Relaxed crystal structures

Sc2TiBeC4 (Immm), relaxed in r2SCAN:
{"group": "Immm", "cell": {"a": 3.296, "b": 4.348, "c": 11.568}, "sites": [["Ti", "2a", 0, 0, 0], ["Sc", "4j", 0.5, 0, 0.3167], ["Be", "2c", 0.5, 0.5, 0], ["C", "8l", 0, 0.3346, 0.379]]}

Sc3SiC4 (Immm), no spin, relaxed in r2SCAN:
{"group": "Immm", "cell": {"a": 3.505, "b": 4.294, "c": 11.828}, "sites": [["Sc", "2a", 0, 0, 0], ["Sc", "4j", 0.5, 0, 0.3101], ["Si", "2c", 0.5, 0.5, 0], ["C", "8l", 0, 0.3259, 0.3764]]}

ScTi2BeC4 (Immm), relaxed in r2SCAN:
{"group": "Immm", "cell": {"a": 3.269, "b": 4.227, "c": 11.281}, "sites": [["Sc", "2a", 0, 0, 0], ["Ti", "4j", 0.5, 0, 0.3112], ["Be", "2c", 0.5, 0.5, 0], ["C", "8l", 0, 0.3249, 0.3697]]}
